Relaxed structures: amorphous Si35Mg29Ta24Al12 oxide

A learned potential made each cell by melting and quenching, and set its density. DFT then relaxed only the atoms.

A cell of the glass (Al3Mg8O50Si10Ta7), relaxed in r2SCAN:
78
Lattice="10.1666 0 0 0 10.1666 0 0 0 10.1666" pbc="T T T"
O 7.709 0.306 0.137
O 1.874 6.413 0.112
O 4.334 0.515 0.259
Mg 2.783 4.524 0.306
O 5.395 8.164 0.476
O 4.758 5.364 0.553
O 8.407 2.96 0.806
O 9.685 5.762 0.919
O 1.789 0.423 1.045
O 8.866 8.436 1.204
Al 7.939 1.435 1.477
Si 0.945 6.286 1.473
O 6.994 6.473 1.535
Ta 5.334 9.64 1.576
Mg 0.32 9.433 1.806
O 6.302 1.374 2.139
O 1.687 4.926 2.136
Si 7.827 7.717 2.233
Mg 5.481 5.324 2.347
O 1.143 7.62 2.321
O 9.185 0.924 2.583
O 4.054 2.575 2.728
O 6.763 8.871 2.662
O 3.891 9.445 2.686
Mg 2.753 1.152 2.928
Si 5.58 2.486 3.182
O 6.339 3.903 3.266
O 0.925 2.569 3.493
Si 1.172 4.19 3.549
O 8.435 7.033 3.578
Mg 2.368 8.589 3.579
O 1.098 10.131 3.568
Si 0.029 1.162 3.84
O 10.035 5 3.983
O 4.603 5.946 3.964
O 2.401 4.507 4.528
O 5.89 1.777 4.654
Si 9.142 6.15 4.76
O 3.205 0.804 4.913
Si 3.309 5.814 4.897
O 2.488 7.213 4.948
Mg 6.212 5.504 5.092
O 9.522 1.14 5.288
O 8.074 5.315 5.64
O 10.011 7.144 5.656
O 6.293 7.409 5.809
Si 6.024 2.351 6.133
O 5.743 3.965 6.345
Al 1.353 7.66 6.278
O 3.659 5.424 6.425
O 1.724 9.356 6.504
Ta 3.067 0.479 6.663
Al 8.652 0.866 6.772
O 7.462 2.173 6.817
O 2.203 2.566 6.786
O 4.727 1.89 7.03
O 4.587 9.446 7.028
Ta 3.705 3.647 7.128
Mg 7.833 4.252 7.283
Ta 6.076 8.314 7.307
O 7.695 9.595 7.306
O 1.726 6.912 7.779
O 9.448 3.645 8.159
O 9.588 0.682 8.269
O 5.234 6.87 8.264
Mg 0.867 2.27 8.435
O 2.406 0.962 8.638
O 3.599 3.89 8.861
O 7.414 7.88 8.925
O 7.461 5.118 9.206
Si 1.669 7.65 9.175
Ta 8.669 9.308 9.203
O 0.22 8.416 9.35
O 2.793 8.731 9.55
Ta 6.102 6.377 9.884
Si 2.805 0.15 9.987
Ta 9.314 4.194 9.972
O 0.934 3.57 10.065

A cell of the glass (Al3Mg9O51Si10Ta7), relaxed in r2SCAN:
80
Lattice="10.2376 0 0 0 10.2376 0 0 0 10.2376" pbc="T T T"
Mg 8.768 1.346 0.038
O 4.834 7.703 0.034
O 0.429 0.595 0.127
O 2.126 3.507 0.494
O 6.46 1.666 0.807
O 8.979 5.114 0.812
O 7.49 7.363 1.008
O 3.785 1.399 1.168
O 8.036 9.951 1.168
Mg 1.027 1.985 1.364
O 4.404 4.831 1.392
O 9.429 2.637 1.506
O 2.033 5.956 1.549
O 10.041 8.133 1.488
Si 2.839 4.516 1.658
Si 8.456 8.438 1.729
Si 6.778 0.526 1.918
Mg 5.636 7.691 1.85
O 2.907 8.713 1.952
Si 8.979 4.1 2.101
O 5.475 9.732 2.067
Ta 1.426 7.572 2.251
Ta 3.607 0.136 2.48
O 7.533 4.021 2.847
O 1.748 0.852 2.878
O 2.5 3.881 3.09
O 10.087 4.703 3.116
Mg 5.679 4.761 3.158
O 8.102 8.459 3.291
O 7.227 0.946 3.388
O 5.324 6.715 3.57
O 1.331 7.689 4.012
O 9.739 0.133 4.177
Al 1.09 4.091 4.159
O 4.076 0.282 4.297
Si 0.842 0.964 4.283
Mg 7.429 2.676 4.336
O 0.601 2.484 4.637
O 5.543 3.361 4.625
Ta 8.055 9.599 4.898
O 6.294 8.848 5.129
O 1.813 0.258 5.401
Ta 5.439 7.214 5.514
O 1.23 4.844 5.727
O 3.454 6.938 5.724
Si 3.416 0.499 5.799
Mg 2.02 8.401 5.793
O 6.633 5.923 5.886
O 7.551 0.962 5.957
Si 4.884 3.223 6.092
O 8.457 3.324 6.238
O 8.936 8.609 6.168
O 3.862 1.956 6.261
O 4.062 4.522 6.553
O 3.524 9.512 6.803
Mg 10.206 4.017 7.037
Ta 2.544 5.75 6.988
Si 7.666 2.133 7.07
O 6.165 2.951 7.147
O 1.121 7.204 7.085
Mg 7.253 4.783 7.274
O 5.343 7.837 7.445
Al 9.976 8.253 7.583
O 0.461 9.812 7.893
O 1.811 4.107 8.141
O 9.03 5.095 8.203
O 8.227 1.85 8.507
O 3.313 6.342 8.574
O 2.07 1.601 8.748
Ta 4.31 8.715 8.768
O 9.053 7.693 8.952
Si 1.344 0.148 9.1
O 5.083 0.135 9.13
Si 2.586 3.083 9.136
O 6.59 5.558 9.08
O 4.208 3.051 9.252
O 2.522 9.287 9.401
Ta 8.297 6.107 9.61
Mg 4.76 5.72 9.762
Al 4.974 1.639 10.046

A cell of the glass (Al4Mg8O49Si10Ta6), relaxed in r2SCAN:
77
Lattice="10.0979 0 0 0 10.0979 0 0 0 10.0979" pbc="T T T"
Ta 8.257 6.241 0.04
O 0.243 2.017 0.3
Ta 3.12 5.403 0.321
O 7.476 0.437 0.541
O 6.76 7.385 1.145
Si 5.213 7.949 1.161
Mg 5.498 3.241 1.292
O 1.533 5.84 1.286
O 4.315 6.605 1.429
O 9.122 6.604 1.906
O 3.721 4.095 2.018
O 0.993 8.303 2.019
Al 0.03 2.141 2.054
O 5.623 1.447 2.302
Si 0.634 6.738 2.275
Mg 7.68 0.682 2.474
O 8.5 2.66 2.536
O 6.599 4.455 2.481
O 5.009 8.865 2.466
O 2.612 0.157 2.693
O 10.054 0.505 2.691
O 1.152 3.209 2.826
Mg 7.541 7.347 3.023
Si 1.167 9.57 3.039
Mg 4.997 5.547 3.086
Ta 4.434 0.434 3.283
Si 7.709 3.775 3.466
Ta 2.751 3.609 3.69
O 1.017 6.317 3.779
O 7.49 9.185 3.763
O 3.723 2.107 4.079
O 8.673 4.954 4.186
O 6.18 6.559 4.308
O 3.644 5.126 4.405
O 1.182 9.021 4.56
O 7.043 2.929 4.66
O 5.214 9.947 4.905
Al 1.08 7.392 5.142
Si 6.748 9.427 5.202
O 1.965 3.576 5.637
O 9.615 2.272 5.66
Si 8.965 5.58 5.688
O 9.519 7.132 5.79
Al 7.894 2.12 5.934
Si 6.284 6.569 5.931
O 7.556 0.43 6.021
O 6.734 8.132 6.23
Mg 3.432 5.126 6.32
Si 0.561 3.229 6.37
O 7.529 5.604 6.424
O 2.19 6.876 6.443
O 9.951 4.686 6.602
O 5.163 5.891 6.869
O 4.352 3.53 7.378
O 7.285 2.779 7.485
Mg 9.217 8.598 7.485
O 3.685 8.709 7.638
Si 2.368 7.769 7.819
O 0.915 2.641 7.89
O 1.08 8.74 8.039
Ta 5.946 4.097 8.232
O 5.669 0.3 8.328
O 8.926 0.371 8.321
Mg 3.004 2.613 8.417
Si 4.233 9.736 8.767
Mg 0.775 0.555 8.913
O 3.075 0.764 9.011
Ta 7.27 1.08 8.979
O 2.745 6.652 8.998
O 8.831 7.494 9.036
O 6.863 5.549 9.095
Al 0.457 3.498 9.49
O 2.154 3.932 9.638
O 6.428 2.752 9.688
O 4.688 4.458 9.747
O 9.399 4.756 9.813
O 4.639 8.788 10.022

A cell of the glass (Al3Mg8O50Si10Ta7), relaxed in r2SCAN:
78
Lattice="10.1666 0 0 0 10.1666 0 0 0 10.1666" pbc="T T T"
O 6.931 2.832 0.209
O 3.603 9.242 0.204
O 2.747 5.593 0.526
Al 2.92 7.452 0.478
O 2.003 2.05 0.613
Al 8.276 1.924 0.73
O 5.834 5.108 0.847
Ta 1.969 4.004 1.039
O 0.075 4.637 1.028
O 6.824 7.953 1.246
O 1.402 8.184 1.225
Si 8.17 8.864 1.201
Mg 2.463 0.22 1.344
O 7.896 0.304 1.384
Ta 5.668 6.651 1.944
O 4.019 7.322 1.931
O 9.031 2.541 2.242
O 3.594 3.607 2.152
Si 9.707 4.033 2.433
O 9.156 8.37 2.392
Si 0.589 8.63 2.556
O 0.871 0.044 2.693
O 3.683 0.789 2.812
O 1.081 3.643 2.95
O 6.196 2.227 3.343
Ta 4.381 2.353 3.323
Mg 7.457 0.778 3.394
O 8.869 4.913 3.449
Mg 0.151 1.56 3.67
O 5.906 6.455 3.792
O 1.065 7.747 3.82
O 6.733 9.199 3.764
O 2.914 5.776 4.309
Mg 2.033 4.032 4.708
Si 1.711 6.704 4.848
O 8.727 1.19 4.871
Al 9.073 5.664 5.012
O 1.32 2.246 5.084
O 3.881 2.946 5.095
O 8.344 7.237 5.093
Ta 6.634 7.994 5.09
O 0.633 5.576 5.316
Mg 4.43 6.064 5.488
O 4.574 8.21 5.46
O 2.443 10.116 5.7
Mg 7.881 2.544 6.086
O 2.252 7.523 6.146
Si 3.266 8.799 6.223
Si 1.748 1.295 6.281
O 8.369 4.633 6.288
O 6.17 3.624 6.514
O 6.174 6.28 6.453
O 6.95 9.269 6.523
Mg 8.982 0.018 6.553
O 3.607 4.802 6.931
O 5.183 1.224 6.989
Si 6.945 5.001 7.025
Ta 4.378 3.039 7.099
O 0.415 1.197 7.236
O 9.998 8.735 7.405
Si 6.381 0.279 7.55
O 2.659 2.041 7.451
O 7.706 1.202 7.593
O 3.582 9.153 7.744
O 7.03 4.915 8.643
Mg 2.895 5.623 8.621
O 4.835 3.537 8.942
O 5.859 9.612 8.865
Ta 1.05 1.983 9.031
O 1.736 7.225 9.053
Ta 0.45 8.573 9.078
Si 4.449 8.792 9.074
O 1.662 3.83 9.166
O 4.362 7.174 9.302
O 1.264 0.054 9.478
O 9.527 2.093 9.677
Si 6.166 4.082 9.771
O 8.931 8.562 9.978

A cell of the glass (Al3Mg8O50Si10Ta7), relaxed in r2SCAN:
78
Lattice="10.1666 0 0 0 10.1666 0 0 0 10.1666" pbc="T T T"
O 8.193 3.529 0.082
Mg 6.857 2.154 0.269
O 3.04 0.613 0.373
Mg 4.591 4.613 0.433
Ta 7.643 5.24 0.612
O 3.689 3.084 1.433
Al 8.361 8.352 1.546
Ta 2.097 1.808 1.563
O 6.195 4.454 1.586
O 3.913 6.092 1.592
O 9.111 4.98 2.023
O 7.483 6.883 1.991
O 0.877 3.052 2.332
O 9.952 8.09 2.266
O 1.248 0.261 2.375
O 5.97 1.857 2.404
O 7.814 9.818 2.393
Si 4.669 2.821 2.743
O 8.49 2.539 2.843
Si 9.64 3.658 2.805
Si 3.089 6.538 2.857
O 2.441 8.112 2.926
Si 0.983 8.925 2.938
Mg 5.757 5.703 3.108
O 1.857 5.558 3.262
O 3.496 1.737 3.381
Ta 7.48 1.033 3.524
Mg 8.751 6.256 3.585
O 4.78 4.043 3.746
O 4.142 6.665 4.128
O 9.916 4.308 4.278
O 0.642 9.117 4.523
Si 0.999 5.305 4.629
O 7.173 5.556 4.563
Mg 3.496 8.563 4.72
O 6.351 0.361 4.825
O 8.974 0.987 4.877
Si 2.936 1.731 4.934
O 0.141 6.664 4.922
O 1.384 2.242 5.042
O 2.67 0.197 5.332
Mg 3.945 4.779 5.421
Ta 0.442 0.584 5.654
O 3.822 2.727 5.808
O 1.982 4.831 5.781
Si 7.073 5.12 6.125
Al 0.663 7.739 6.268
O 2.462 7.784 6.289
O 4.788 8.787 6.251
O 6.281 3.722 6.464
Al 6.141 9.909 6.471
O 8.524 5.115 6.808
O 6.179 6.295 6.859
O 10.108 9.28 6.855
Mg 1.581 3.365 7.067
Si 3.622 8.329 7.302
O 7.538 9.317 7.295
O 5.553 1.089 7.397
O 0.614 1.497 7.415
Ta 4.893 2.78 7.642
O 4.218 4.799 7.645
O 0.233 6.815 7.659
Si 9.543 5.53 8.02
Si 5.207 6.021 8.124
O 3.053 9.591 8.09
O 2.991 2.326 8.165
O 0.241 4.181 8.255
O 4.234 7.296 8.363
Ta 8.861 9.635 8.616
Ta 2.031 0.742 8.928
O 8.275 1.126 9.226
Mg 9.602 2.666 9.18
O 8.679 5.941 9.344
O 0.534 9.808 9.314
O 5.413 2.978 9.415
O 5.96 5.69 9.516
O 8.251 8.611 10.012
O 1.082 2.119 10.158

A cell of the glass (Al4Mg8O49Si10Ta6), relaxed in r2SCAN:
77
Lattice="10.0979 0 0 0 10.0979 0 0 0 10.0979" pbc="T T T"
O 1.352 5.804 0.032
O 5.061 3.22 0.124
Si 7.529 6.832 0.072
O 4.951 9.38 0.053
Ta 7.256 2.547 0.202
Mg 3.026 9.469 0.251
O 8.98 1.948 0.595
Ta 0.781 2.145 0.834
O 8.745 6.066 0.929
O 3.613 5.857 1.112
Ta 6.401 9.366 1.074
O 6.538 1.16 1.342
O 2.301 3.217 1.33
Mg 5.399 5.16 1.31
Al 3.967 2.634 1.443
O 7.285 4.015 1.634
O 6.614 7.26 1.566
O 3.633 0.971 1.804
Mg 1.803 5.111 1.894
O 8.4 9.436 1.902
O 10.011 4.146 1.98
O 2.691 8.673 2.029
Si 8.592 4.918 2.104
O 0.571 1.19 2.582
O 4.623 3.583 2.693
O 5.543 9.216 2.871
Ta 9.58 9.871 3.145
Al 6.668 6.873 3.292
Si 2.051 7.918 3.307
Ta 3.912 9.992 3.347
O 8.105 5.758 3.426
O 0.448 8.287 3.38
O 5.329 5.813 3.509
O 2.191 6.334 3.527
Si 4.806 4.384 4.061
O 2.83 8.786 4.449
O 6.94 7.888 4.636
O 4.03 1.055 4.74
O 8.554 10.066 4.692
O 5.949 3.623 4.923
O 3.457 4.474 4.951
O 0.272 5.536 5.048
Mg 8.639 6.239 5.338
Ta 1.971 5.577 5.57
Si 7.712 8.94 5.575
Si 6.782 3.614 6.273
O 8.739 7.956 6.309
O 7.586 2.238 6.45
Mg 3.164 1.058 6.495
O 7.696 4.952 6.481
O 2.344 7.091 6.617
O 6.797 9.83 6.6
O 1.265 1.732 6.87
O 1.553 4.396 6.995
Si 7.553 0.941 7.454
O 5.856 3.959 7.604
O 2.78 9.634 7.577
Si 1.693 2.991 7.762
Si 2.203 8.168 7.843
O 8.934 0.294 7.911
O 3.303 2.582 7.958
Mg 0.753 0.301 8.097
Mg 8.884 8.333 8.206
Al 7.25 5.134 8.261
O 0.69 8.418 8.293
Al 4.444 3.73 8.618
O 3.568 5.188 8.661
O 8.446 6.424 8.674
O 6.739 1.439 8.772
O 0.815 3.172 9.146
O 8.121 3.844 9.117
O 2.988 7.659 9.208
Mg 9.824 5.043 9.464
O 6.306 5.833 9.645
Si 2.903 6.106 9.792
O 7.541 8.441 9.769
O 1.465 0.695 10.026
